Relaxed structures from a DFT study of the aqueous oxidation of the Si-H bond of Si(SiH3)2F-H (a cluster model of silicon) by H2O2; 3 further explicit waters, multistep oxidation

They can include metastable forms and fragments. Learned potentials proposed many of the starting structures.

The reactants' complex (1 F, 15 H, 5 O and 3 Si atoms, singlet), relaxed in B3LYP-D4 in a continuum of water:
24
pbc="F F F"
F 0.383 -0.87 -3.665
Si -0.137 -0.27 -2.199
Si 1.832 0.012 -0.945
Si -1.317 1.696 -2.712
H -1.001 -1.364 -1.699
O -2.076 -0.21 0.707
O -1.118 0.644 0.061
O 0.951 -0.726 3.187
O -0.471 -2.311 1.388
O 0.112 1.654 2.165
H 3.02 -0.19 -1.819
H 1.903 -0.968 0.169
H 1.904 1.382 -0.376
H -2.761 1.553 -2.393
H -1.196 2.005 -4.165
H -0.767 2.85 -1.956
H -1.541 -1.017 0.923
H 1.901 -0.882 3.07
H 0.492 0.832 2.571
H 0.512 -1.352 2.567
H -0.917 -3.094 1.75
H 0.054 -2.64 0.64
H -0.641 1.083 0.832
H 0.879 2.183 1.896

The products' complex (1 F, 15 H, 5 O and 3 Si atoms, singlet), relaxed in B3LYP-D4 in a continuum of water:
24
pbc="F F F"
F 1.425 0.302 -2.982
Si 0.903 -0.133 -1.485
Si -1.261 -1.022 -1.794
Si 2.492 -1.634 -0.608
H 0.067 1.782 -0.497
O -2.568 0.851 1.367
O 0.906 1.219 -0.553
O -0.555 -0.745 2.318
O 1.535 1.029 2.14
O -1.303 2.578 -0.284
H -1.211 -2.065 -2.853
H -1.729 -1.647 -0.531
H -2.22 0.036 -2.203
H 2.73 -2.741 -1.57
H 3.777 -0.938 -0.335
H 1.966 -2.202 0.66
H -1.799 2.65 -1.114
H -3.213 0.287 0.914
H -1.866 0.231 1.692
H -0.355 -1.474 1.71
H 2.429 0.675 2.256
H 0.247 -0.167 2.295
H 1.436 1.168 1.171
H -1.832 1.959 0.287

An intermediate (1 F, 15 H, 5 O and 3 Si atoms, singlet), relaxed in B3LYP-D4 in a continuum of water:
24
pbc="F F F"
F -0.843 2.943 -1.706
Si -0.077 1.357 -1.538
Si -2.21 0.351 -1.707
Si 0.769 1.949 0.58
H 0.771 1.577 -2.738
O 2.07 -0.458 -1.489
O 0.616 -0.434 -1.457
O 0.172 -1.904 0.496
O 2.35 -1.835 1.915
O -1.749 -0.857 1.915
H -3.143 0.968 -0.722
H -2.256 -1.122 -1.492
H -2.782 0.613 -3.059
H 1.331 3.33 0.592
H 1.816 1.04 1.124
H -0.35 1.944 1.571
H 2.245 -0.725 -2.409
H -1.699 0.114 1.919
H -0.583 -1.499 1.039
H 0.342 -1.272 -0.348
H 2.58 -0.905 2.079
H 2.255 -2.229 2.797
H 1.008 -1.885 1.072
H -2.632 -1.06 1.567
